Relaxed structures from a DFT study of the etch step *AsH + HF(g) → F (on 2 Ga) + *AsH-H (HF splitting its H-F bond) on GaAs(100)-(2×2), ending in As dimers with one H each

They can include metastable forms and reference structures, such as a clean host or a free molecule. Learned potentials proposed many of the starting structures, and made any amorphous part.

A slab (As40FGa32H9), relaxed in r2SCAN+rVV10 with the first 36 atoms held:
82
Lattice="11.2952 0 0 0 11.2952 0 0 0 27.5" pbc="T T F"
H 3.93 3.989 6
H 10.189 4.482 6
H 9.578 9.637 6
H 4.541 10.13 6
As 6.582 0.918 7.049
As 1.889 1.906 7.049
As 0.935 6.565 7.049
As 7.537 7.554 7.049
As 3.645 3.647 7.444
As 10.473 4.824 7.444
As 9.293 9.295 7.444
As 4.826 10.472 7.444
Ga 2.819 0.202 8.573
Ga 5.653 2.621 8.573
Ga 0.199 2.83 8.589
Ga 2.625 5.642 8.589
Ga 8.466 5.85 8.573
Ga 0.005 8.269 8.573
Ga 5.847 8.477 8.589
Ga 8.273 11.289 8.589
As 9.883 1.412 9.899
As 7.059 4.236 9.864
As 4.236 7.059 9.899
As 1.412 9.883 9.864
As 4.236 1.412 10.125
As 9.883 7.059 10.125
As 1.412 4.236 10.158
As 7.059 9.883 10.158
Ga 0 0 11.433
Ga 5.648 0 11.433
Ga 2.824 2.824 11.433
Ga 8.471 2.824 11.433
Ga 0 5.648 11.433
Ga 5.648 5.648 11.433
Ga 2.824 8.471 11.433
Ga 8.471 8.471 11.433
As 4.288 4.191 12.838
As 9.832 4.279 12.841
As 7.102 7.009 12.849
As 9.931 9.842 12.838
As 4.184 9.929 12.839
As 1.452 1.363 12.85
As 7.018 1.463 12.855
As 1.369 7.11 12.853
Ga 8.496 0.005 14.118
Ga 11.269 2.817 14.115
Ga 2.847 5.649 14.108
Ga 5.632 8.472 14.108
Ga 5.648 2.85 14.404
Ga 8.467 5.624 14.402
Ga 0.003 8.503 14.399
Ga 2.818 11.273 14.399
As 1.414 4.233 15.437
As 7.059 9.885 15.443
As 9.892 1.404 15.488
As 4.245 7.056 15.466
As 4.232 1.414 15.872
As 7.06 4.235 15.91
As 9.875 7.07 15.867
As 1.407 9.891 15.902
Ga 0.211 5.599 17.047
Ga 11.266 0.23 17.126
Ga 8.501 2.577 17.099
Ga 2.572 2.852 17.074
Ga 5.621 5.897 17.099
Ga 2.863 8.246 17.063
Ga 8.23 8.517 17.08
Ga 5.884 11.264 17.071
As 10.478 3.64 18.222
As 3.64 4.827 18.22
As 4.823 9.296 18.217
As 9.285 10.476 18.237
As 7.539 0.911 18.632
As 0.926 1.914 18.645
As 1.892 6.554 18.566
As 6.568 7.57 18.632
H 4.473 9.633 19.648
H 10.156 4.008 19.653
H 3.938 4.503 19.666
H 1.448 8.611 19.733
F 1.177 9.507 19.685
H 9.606 10.129 19.67

A slab (As40FGa32H9), relaxed in r2SCAN+rVV10 with the first 36 atoms held:
82
Lattice="11.2952 0 0 0 11.2952 0 0 0 27.5" pbc="T T F"
H 3.93 3.989 6
H 10.189 4.482 6
H 9.578 9.637 6
H 4.541 10.13 6
As 6.582 0.918 7.049
As 1.889 1.906 7.049
As 0.935 6.565 7.049
As 7.537 7.554 7.049
As 3.645 3.647 7.444
As 10.473 4.824 7.444
As 9.293 9.295 7.444
As 4.826 10.472 7.444
Ga 2.819 0.202 8.573
Ga 5.653 2.621 8.573
Ga 0.199 2.83 8.589
Ga 2.625 5.642 8.589
Ga 8.466 5.85 8.573
Ga 0.005 8.269 8.573
Ga 5.847 8.477 8.589
Ga 8.273 11.289 8.589
As 9.883 1.412 9.899
As 7.059 4.236 9.864
As 4.236 7.059 9.899
As 1.412 9.883 9.864
As 4.236 1.412 10.125
As 9.883 7.059 10.125
As 1.412 4.236 10.158
As 7.059 9.883 10.158
Ga 0 0 11.433
Ga 5.648 0 11.433
Ga 2.824 2.824 11.433
Ga 8.471 2.824 11.433
Ga 0 5.648 11.433
Ga 5.648 5.648 11.433
Ga 2.824 8.471 11.433
Ga 8.471 8.471 11.433
As 4.289 4.19 12.838
As 9.831 4.278 12.841
As 9.932 9.842 12.838
As 4.184 9.928 12.84
As 1.452 1.364 12.851
As 7.019 1.462 12.855
As 7.102 7.009 12.85
As 1.37 7.11 12.853
Ga 8.496 0.006 14.119
Ga 11.27 2.816 14.116
Ga 2.847 5.649 14.109
Ga 5.631 8.471 14.109
Ga 5.649 2.848 14.404
Ga 8.466 5.622 14.401
Ga 0.003 8.501 14.398
Ga 2.819 11.273 14.4
As 1.414 4.232 15.438
As 7.059 9.885 15.443
As 9.893 1.403 15.488
As 4.245 7.054 15.467
As 4.233 1.415 15.874
As 7.06 4.234 15.911
As 9.875 7.068 15.865
As 1.407 9.89 15.901
Ga 0.209 5.597 17.048
Ga 11.268 0.231 17.128
Ga 8.501 2.574 17.1
Ga 2.574 2.854 17.079
Ga 5.622 5.897 17.1
Ga 2.862 8.245 17.064
Ga 8.231 8.515 17.079
Ga 5.884 11.261 17.073
As 10.477 3.639 18.224
As 3.64 4.83 18.227
As 4.825 9.291 18.219
As 9.287 10.473 18.239
As 7.54 0.908 18.633
As 0.927 1.913 18.648
As 1.889 6.554 18.568
As 6.571 7.566 18.633
H 10.161 4.009 19.655
H 3.938 4.506 19.673
H 1.471 8.629 19.718
F 1.232 9.535 19.676
H 4.484 9.633 19.651
H 9.604 10.127 19.673

A slab (As40FGa32H9), relaxed in r2SCAN+rVV10 with the first 36 atoms held:
82
Lattice="11.2952 0 0 0 11.2952 0 0 0 27.5" pbc="T T F"
H 3.93 3.989 6
H 10.189 4.482 6
H 9.578 9.637 6
H 4.541 10.13 6
As 6.582 0.918 7.049
As 1.889 1.906 7.049
As 0.935 6.565 7.049
As 7.537 7.554 7.049
As 3.645 3.647 7.444
As 10.473 4.824 7.444
As 9.293 9.295 7.444
As 4.826 10.472 7.444
Ga 2.819 0.202 8.573
Ga 5.653 2.621 8.573
Ga 0.199 2.83 8.589
Ga 2.625 5.642 8.589
Ga 8.466 5.85 8.573
Ga 0.005 8.269 8.573
Ga 5.847 8.477 8.589
Ga 8.273 11.289 8.589
As 9.883 1.412 9.899
As 7.059 4.236 9.864
As 4.236 7.059 9.899
As 1.412 9.883 9.864
As 4.236 1.412 10.125
As 9.883 7.059 10.125
As 1.412 4.236 10.158
As 7.059 9.883 10.158
Ga 0 0 11.433
Ga 5.648 0 11.433
Ga 2.824 2.824 11.433
Ga 8.471 2.824 11.433
Ga 0 5.648 11.433
Ga 5.648 5.648 11.433
Ga 2.824 8.471 11.433
Ga 8.471 8.471 11.433
As 4.287 4.192 12.84
As 9.831 4.28 12.839
As 9.935 9.839 12.839
As 4.183 9.927 12.838
As 1.453 1.362 12.852
As 7.018 1.462 12.853
As 7.101 7.009 12.851
As 1.371 7.109 12.853
Ga 8.493 0.002 14.114
Ga 11.272 2.82 14.111
Ga 2.847 5.653 14.114
Ga 5.628 8.471 14.11
Ga 5.649 2.848 14.403
Ga 8.467 5.622 14.4
Ga 0.004 8.496 14.402
Ga 2.822 11.272 14.401
As 1.413 4.234 15.44
As 7.059 9.883 15.44
As 9.884 1.411 15.476
As 4.243 7.059 15.474
As 4.236 1.409 15.871
As 7.059 4.237 15.908
As 9.876 7.064 15.868
As 1.411 9.886 15.906
Ga 11.26 0.24 17.103
Ga 8.495 2.575 17.096
Ga 2.581 2.853 17.07
Ga 0.205 5.59 17.057
Ga 5.623 5.897 17.104
Ga 2.877 8.25 17.087
Ga 8.221 8.505 17.077
Ga 5.883 11.253 17.075
As 10.473 3.632 18.226
As 3.644 4.82 18.213
As 4.836 9.296 18.238
As 9.282 10.473 18.222
As 7.54 0.91 18.629
As 0.928 1.91 18.633
As 1.894 6.55 18.568
As 6.574 7.561 18.643
H 10.152 3.989 19.658
H 3.945 4.494 19.657
H 4.504 9.628 19.672
H 9.601 10.13 19.658
H 2.869 7.297 20.562
F 3.538 7.614 21.139

A slab (As40FGa32H9), relaxed in r2SCAN+rVV10 with the first 36 atoms held:
82
Lattice="11.2952 0 0 0 11.2952 0 0 0 27.5" pbc="T T F"
H 3.93 3.989 6
H 10.189 4.482 6
H 9.578 9.637 6
H 4.541 10.13 6
As 6.582 0.918 7.049
As 1.889 1.906 7.049
As 0.935 6.565 7.049
As 7.537 7.554 7.049
As 3.645 3.647 7.444
As 10.473 4.824 7.444
As 9.293 9.295 7.444
As 4.826 10.472 7.444
Ga 2.819 0.202 8.573
Ga 5.653 2.621 8.573
Ga 0.199 2.83 8.589
Ga 2.625 5.642 8.589
Ga 8.466 5.85 8.573
Ga 0.005 8.269 8.573
Ga 5.847 8.477 8.589
Ga 8.273 11.289 8.589
As 9.883 1.412 9.899
As 7.059 4.236 9.864
As 4.236 7.059 9.899
As 1.412 9.883 9.864
As 4.236 1.412 10.125
As 9.883 7.059 10.125
As 1.412 4.236 10.158
As 7.059 9.883 10.158
Ga 0 0 11.433
Ga 5.648 0 11.433
Ga 2.824 2.824 11.433
Ga 8.471 2.824 11.433
Ga 0 5.648 11.433
Ga 5.648 5.648 11.433
Ga 2.824 8.471 11.433
Ga 8.471 8.471 11.433
As 7.039 1.441 12.843
As 4.293 4.188 12.845
As 9.848 4.271 12.845
As 1.355 7.125 12.837
As 9.932 9.843 12.834
As 4.196 9.906 12.845
As 1.444 1.395 12.856
As 7.071 7.018 12.86
Ga 2.831 5.667 14.078
Ga 8.503 11.287 14.133
Ga 0.009 2.862 14.176
Ga 5.586 8.432 14.182
Ga 5.683 2.819 14.377
Ga 8.458 5.622 14.363
Ga 11.284 8.508 14.399
Ga 2.825 11.286 14.35
As 9.908 1.411 15.492
As 1.439 4.336 15.507
As 4.128 7.033 15.549
As 7.066 9.852 15.457
As 4.292 1.362 15.825
As 9.847 7.047 15.821
As 1.422 9.933 15.841
As 7.103 4.185 15.872
Ga 2.761 2.925 16.964
Ga 5.53 5.711 17.008
Ga 0.036 0.269 17.097
Ga 8.544 2.562 17.126
Ga 0.19 5.702 17.13
Ga 2.752 8.301 17.145
Ga 8.201 8.43 17.077
Ga 5.911 11.215 17.095
F 4.15 4.293 17.545
As 10.551 3.655 18.241
As 4.818 9.226 18.236
As 9.326 10.432 18.219
As 7.582 0.872 18.643
As 1.081 1.995 18.586
As 6.483 7.407 18.597
As 1.174 7.289 18.684
H 10.252 3.963 19.691
H 2.077 4.598 19.737
H 4.536 9.562 19.683
H 9.642 10.098 19.658
As 2.815 5.919 19.906
H 2.121 6.179 21.235

A slab (As40FGa32H9), relaxed in r2SCAN+rVV10 with the first 36 atoms held:
82
Lattice="11.2952 0 0 0 11.2952 0 0 0 27.5" pbc="T T F"
H 3.93 3.989 6
H 10.189 4.482 6
H 9.578 9.637 6
H 4.541 10.13 6
As 6.582 0.918 7.049
As 1.889 1.906 7.049
As 0.935 6.565 7.049
As 7.537 7.554 7.049
As 3.645 3.647 7.444
As 10.473 4.824 7.444
As 9.293 9.295 7.444
As 4.826 10.472 7.444
Ga 2.819 0.202 8.573
Ga 5.653 2.621 8.573
Ga 0.199 2.83 8.589
Ga 2.625 5.642 8.589
Ga 8.466 5.85 8.573
Ga 0.005 8.269 8.573
Ga 5.847 8.477 8.589
Ga 8.273 11.289 8.589
As 9.883 1.412 9.899
As 7.059 4.236 9.864
As 4.236 7.059 9.899
As 1.412 9.883 9.864
As 4.236 1.412 10.125
As 9.883 7.059 10.125
As 1.412 4.236 10.158
As 7.059 9.883 10.158
Ga 0 0 11.433
Ga 5.648 0 11.433
Ga 2.824 2.824 11.433
Ga 8.471 2.824 11.433
Ga 0 5.648 11.433
Ga 5.648 5.648 11.433
Ga 2.824 8.471 11.433
Ga 8.471 8.471 11.433
As 7.038 1.441 12.843
As 4.292 4.188 12.846
As 9.851 4.269 12.844
As 1.355 7.125 12.837
As 9.932 9.843 12.834
As 4.193 9.909 12.845
As 1.445 1.393 12.858
As 7.068 7.019 12.858
Ga 2.828 5.665 14.079
Ga 8.504 11.288 14.133
Ga 0.013 2.861 14.179
Ga 5.583 8.436 14.179
Ga 5.68 2.816 14.377
Ga 8.456 5.621 14.354
Ga 11.287 8.511 14.399
Ga 2.823 11.285 14.36
As 9.912 1.407 15.493
As 1.438 4.337 15.512
As 4.129 7.033 15.547
As 7.062 9.856 15.454
As 4.287 1.368 15.833
As 9.839 7.05 15.806
As 7.11 4.18 15.864
As 1.425 9.925 15.855
Ga 2.764 2.941 16.982
Ga 5.546 5.712 16.989
Ga 0.044 0.276 17.104
Ga 8.55 2.56 17.127
Ga 0.175 5.713 17.117
Ga 8.209 8.439 17.067
Ga 5.911 11.22 17.093
Ga 2.765 8.289 17.16
F 4.163 4.307 17.548
As 10.548 3.66 18.238
As 4.827 9.225 18.241
As 9.329 10.435 18.217
As 7.583 0.872 18.643
As 1.08 2.005 18.596
As 6.495 7.406 18.583
As 1.166 7.284 18.681
H 3.89 6.317 19.614
H 10.24 3.972 19.685
H 4.548 9.552 19.69
H 9.638 10.089 19.656
As 2.547 5.673 19.929
H 2.424 6.484 21.212

A slab (As40FGa32H9), relaxed in r2SCAN+rVV10 with the first 36 atoms held:
82
Lattice="11.2952 0 0 0 11.2952 0 0 0 27.5" pbc="T T F"
H 3.93 3.989 6
H 10.189 4.482 6
H 9.578 9.637 6
H 4.541 10.13 6
As 6.582 0.918 7.049
As 1.889 1.906 7.049
As 0.935 6.565 7.049
As 7.537 7.554 7.049
As 3.645 3.647 7.444
As 10.473 4.824 7.444
As 9.293 9.295 7.444
As 4.826 10.472 7.444
Ga 2.819 0.202 8.573
Ga 5.653 2.621 8.573
Ga 0.199 2.83 8.589
Ga 2.625 5.642 8.589
Ga 8.466 5.85 8.573
Ga 0.005 8.269 8.573
Ga 5.847 8.477 8.589
Ga 8.273 11.289 8.589
As 9.883 1.412 9.899
As 7.059 4.236 9.864
As 4.236 7.059 9.899
As 1.412 9.883 9.864
As 4.236 1.412 10.125
As 9.883 7.059 10.125
As 1.412 4.236 10.158
As 7.059 9.883 10.158
Ga 0 0 11.433
Ga 5.648 0 11.433
Ga 2.824 2.824 11.433
Ga 8.471 2.824 11.433
Ga 0 5.648 11.433
Ga 5.648 5.648 11.433
Ga 2.824 8.471 11.433
Ga 8.471 8.471 11.433
As 7.039 1.44 12.843
As 4.292 4.187 12.846
As 9.852 4.269 12.844
As 1.355 7.125 12.837
As 9.933 9.842 12.834
As 4.194 9.907 12.845
As 1.444 1.397 12.858
As 7.067 7.019 12.858
Ga 2.83 5.667 14.078
Ga 8.505 11.287 14.133
Ga 0.014 2.866 14.185
Ga 5.582 8.434 14.184
Ga 5.684 2.816 14.377
Ga 8.456 5.62 14.352
Ga 11.285 8.509 14.4
Ga 2.824 11.285 14.353
As 9.912 1.408 15.493
As 1.443 4.344 15.52
As 7.064 9.854 15.456
As 4.128 7.028 15.552
As 4.291 1.363 15.826
As 9.838 7.046 15.807
As 1.428 9.927 15.846
As 7.112 4.181 15.863
Ga 2.769 2.933 16.972
Ga 5.539 5.701 16.996
Ga 0.041 0.266 17.098
Ga 8.547 2.558 17.125
Ga 0.177 5.717 17.129
Ga 8.205 8.432 17.071
Ga 5.91 11.217 17.094
Ga 2.755 8.285 17.157
F 4.194 4.277 17.541
As 10.552 3.657 18.239
As 4.821 9.221 18.238
As 9.328 10.43 18.219
As 7.583 0.87 18.643
As 1.082 1.996 18.587
As 6.488 7.402 18.587
As 1.101 7.354 18.667
H 2.37 4.663 19.369
H 3.798 6.292 19.597
H 10.247 3.962 19.688
H 4.543 9.552 19.687
H 9.641 10.091 19.657
As 2.439 5.942 20.19
